Relaxed crystal structures

Rb2Li14Pb3O14 (Immm), relaxed in r2SCAN:
{"group": "Immm", "cell": {"a": 7.269, "b": 7.959, "c": 12.836}, "sites": [["Rb", "4e", 0.2668, 0, 0], ["Li", "4g", 0, 0.3422, 0], ["Li", "8l", 0, 0.3545, 0.2687], ["Li", "16o", 0.2273, 0.344, 0.1345], ["Pb", "2c", 0.5, 0.5, 0], ["Pb", "4i", 0, 0, 0.228], ["O", "4f", 0.2048, 0.5, 0], ["O", "8l", 0, 0.1869, 0.3728], ["O", "8l", 0, 0.2184, 0.129], ["O", "8m", 0.2915, 0, 0.2497]]}

Pb5Ge3O11 (P-6), relaxed in r2SCAN:
{"group": "P-6", "cell": {"a": 10.246, "c": 10.697}, "sites": [["Pb", "3k", 0.2536, 0.2551, 0.5], ["Pb", "6l", 0.2615, 0.9998, 0.183], ["Pb", "1e", "2/3", "1/3", 0], ["Pb", "1c", "1/3", "2/3", 0], ["Pb", "2i", "2/3", "1/3", 0.3385], ["Pb", "2h", "1/3", "2/3", 0.3255], ["Ge", "6l", 0.3935, 0.3782, 0.1525], ["Ge", "3k", 0.0066, 0.3907, 0.5], ["O", "6l", 0.3085, 0.4872, 0.1656], ["O", "6l", 0.5921, 0.484, 0.1598], ["O", "6l", 0.3246, 0.234, 0.2635], ["O", "3j", 0.3569, 0.2887, 0], ["O", "3k", 0.8088, 0.2904, 0.5], ["O", "3k", 0.084, 0.5867, 0.5], ["O", "6l", 0.0841, 0.3427, 0.3736]]}

Ca3PbHfO6 (R-3c), relaxed in r2SCAN:
{"group": "R-3c", "cell": {"a": 9.546, "c": 11.947}, "sites": [["Ca", "18e", 0.3459, 0, 0.25], ["Pb", "6a", 0, 0, 0.25], ["Hf", "6b", 0, 0, 0], ["O", "36f", 0.1986, 0.04, 0.0979]]}

Ba3PbHfO6 (R-3c), relaxed in r2SCAN:
{"group": "R-3c", "cell": {"a": 10.423, "c": 12.513}, "sites": [["Ba", "18e", 0.3547, 0, 0.25], ["Pb", "6a", 0, 0, 0.25], ["Hf", "6b", 0, 0, 0], ["O", "36f", 0.175, 0.0222, 0.0986]]}

Pb2ThSi2O8 (P3), relaxed in r2SCAN:
{"group": "P3", "cell": {"a": 9.823, "c": 7.127}, "sites": [["Th", "1b", "1/3", "2/3", 0], ["Th", "1b", "1/3", "2/3", 0.4948], ["Th", "1c", "2/3", "1/3", -0.0014], ["Pb", "3d", 0.26, 0.0242, 0.2745], ["Pb", "3d", 0.7463, 0.0079, 0.7467], ["Si", "3d", 0.4225, 0.3906, 0.2518], ["Si", "3d", 0.59, 0.6245, 0.7584], ["O", "3d", 0.3672, 0.5243, 0.2557], ["O", "3d", 0.6656, 0.5155, 0.7866], ["O", "3d", 0.6138, 0.4826, 0.2531], ["O", "3d", 0.394, 0.5253, 0.732], ["O", "3d", 0.3829, 0.2923, 0.0559], ["O", "3d", 0.3335, 0.2672, 0.4211], ["O", "3d", 0.6036, 0.7295, 0.9432], ["O", "3d", 0.64, 0.7328, 0.569]]}

Pb2ThGe2O8 (P3), relaxed in r2SCAN:
{"group": "P3", "cell": {"a": 10.075, "c": 7.188}, "sites": [["Th", "1b", "1/3", "2/3", 0], ["Th", "1b", "1/3", "2/3", 0.4922], ["Th", "1c", "2/3", "1/3", -0.0105], ["Pb", "3d", 0.2599, 0.0202, 0.2735], ["Pb", "3d", 0.7413, 0.0031, 0.7503], ["Ge", "3d", 0.4253, 0.3906, 0.2507], ["Ge", "3d", 0.592, 0.6231, 0.7538], ["O", "3d", 0.368, 0.531, 0.2531], ["O", "3d", 0.6766, 0.5136, 0.7757], ["O", "3d", 0.6262, 0.4873, 0.2473], ["O", "3d", 0.3855, 0.5224, 0.731], ["O", "3d", 0.393, 0.297, 0.0357], ["O", "3d", 0.3246, 0.2562, 0.4235], ["O", "3d", 0.6025, 0.7325, 0.9503], ["O", "3d", 0.6297, 0.7316, 0.5483]]}

Pb7Th3Si6O25 (P3), relaxed in r2SCAN:
{"group": "P3", "cell": {"a": 9.821, "c": 7.323}, "sites": [["Th", "1b", "1/3", "2/3", 0], ["Th", "1b", "1/3", "2/3", 0.5007], ["Th", "1c", "2/3", "1/3", 0.0202], ["Pb", "1c", "2/3", "1/3", 0.5387], ["Pb", "3d", 0.2561, 0.0225, 0.2622], ["Pb", "3d", 0.7815, -0.0054, 0.7059], ["Si", "3d", 0.4146, 0.3849, 0.2597], ["Si", "3d", 0.5767, 0.6116, 0.7689], ["O", "3d", 0.3518, 0.511, 0.2606], ["O", "3d", 0.6318, 0.4828, 0.7893], ["O", "3d", 0.6075, 0.4805, 0.272], ["O", "3d", 0.3858, 0.5333, 0.7294], ["O", "3d", 0.3828, 0.2745, 0.082], ["O", "3d", 0.3403, 0.2652, 0.4325], ["O", "3d", 0.5932, 0.7023, 0.9614], ["O", "3d", 0.655, 0.7294, 0.5933], ["O", "1a", 0, 0, 0.5806]]}

PbWO4 (I41/a), relaxed in r2SCAN:
{"group": "I4_1/a", "origin": 2, "cell": {"a": 5.482, "c": 12.029}, "sites": [["W", "4a", 0, 0.25, 0.125], ["Pb", "4b", 0, 0.25, 0.625], ["O", "16f", 0.2318, 0.1088, 0.0427]]}

Pb3Th2Si3O13 (P63), relaxed in r2SCAN:
{"group": "P6_3", "cell": {"a": 9.71, "c": 7.368}, "sites": [["Th", "2b", "1/3", "2/3", 0], ["Th", "2b", "1/3", "2/3", 0.5009], ["Pb", "6c", 0.2122, 0.0047, 0.1883], ["Si", "6c", 0.4243, 0.3885, 0.2554], ["O", "6c", 0.365, 0.5188, 0.2558], ["O", "6c", 0.6185, 0.4689, 0.2418], ["O", "6c", 0.3937, 0.2985, 0.4508], ["O", "6c", 0.3607, 0.2709, 0.081], ["O", "2a", 0, 0, 0.0344]]}

Ca3PbHgO6 (R-3c), relaxed in r2SCAN:
{"group": "R-3c", "cell": {"a": 9.625, "c": 11.685}, "sites": [["Ca", "18e", 0.3445, 0, 0.25], ["Hg", "6a", 0, 0, 0.25], ["Pb", "6b", 0, 0, 0], ["O", "36f", 0.2007, 0.0393, 0.1057]]}

Pb7Th3Si6O25 (P1), relaxed in r2SCAN:
{"group": "P1", "cell": {"a": 9.881, "b": 9.769, "c": 7.262, "alpha": 90.62, "beta": 89.27, "gamma": 119.73}, "sites": [["Th", "1a", 0.3333, 0.6667, 0], ["Pb", "1a", 0.3286, 0.6494, 0.4952], ["Th", "1a", 0.6751, 0.3383, 0.0168], ["Pb", "1a", 0.6699, 0.3406, 0.5265], ["Pb", "1a", 0.2742, 0.0169, 0.2752], ["Pb", "1a", 1.0035, 0.2507, 0.2657], ["Pb", "1a", 0.7681, 0.7494, 0.2812], ["Th", "1a", 0.7509, 0.0012, 0.755], ["Pb", "1a", 1.0131, 0.7733, 0.7478], ["Pb", "1a", 0.2353, 0.2391, 0.7456], ["Si", "1a", 0.4193, 0.3818, 0.2466], ["Si", "1a", 0.628, 0.024, 0.2542], ["Si", "1a", 0.9733, 0.5857, 0.2519], ["Si", "1a", 0.5977, 0.6273, 0.7684], ["Si", "1a", 0.3861, 0.9714, 0.7708], ["Si", "1a", 0.0382, 0.4115, 0.7647], ["O", "1a", 0.3502, 0.499, 0.221], ["O", "1a", 0.4963, 0.8412, 0.2354], ["O", "1a", 0.1566, 0.6439, 0.2334], ["O", "1a", 0.6583, 0.5015, 0.7932], ["O", "1a", 0.5321, 0.15, 0.7884], ["O", "1a", 0.8487, 0.3253, 0.7806], ["O", "1a", 0.6116, 0.4841, 0.266], ["O", "1a", 0.5425, 0.1327, 0.2683], ["O", "1a", 0.8756, 0.3903, 0.2706], ["O", "1a", 0.4071, 0.5363, 0.7614], ["O", "1a", 0.4704, 0.8624, 0.7428], ["O", "1a", 0.1304, 0.6044, 0.7573], ["O", "1a", 0.4023, 0.2716, 0.0681], ["O", "1a", 0.7369, 0.0936, 0.0679], ["O", "1a", 0.8934, 0.6083, 0.0683], ["O", "1a", 0.3473, 0.2669, 0.4234], ["O", "1a", 0.7409, 0.0624, 0.433], ["O", "1a", 0.9297, 0.6635, 0.4264], ["O", "1a", 0.639, 0.7531, 0.9384], ["O", "1a", 0.2853, 0.8975, 0.9583], ["O", "1a", 0.1128, 0.3793, 0.9478], ["O", "1a", 0.6729, 0.7414, 0.5888], ["O", "1a", 0.2695, 0.9466, 0.6029], ["O", "1a", 0.089, 0.3483, 0.5813], ["O", "1a", 0.9707, 0.0199, 0.7613]]}
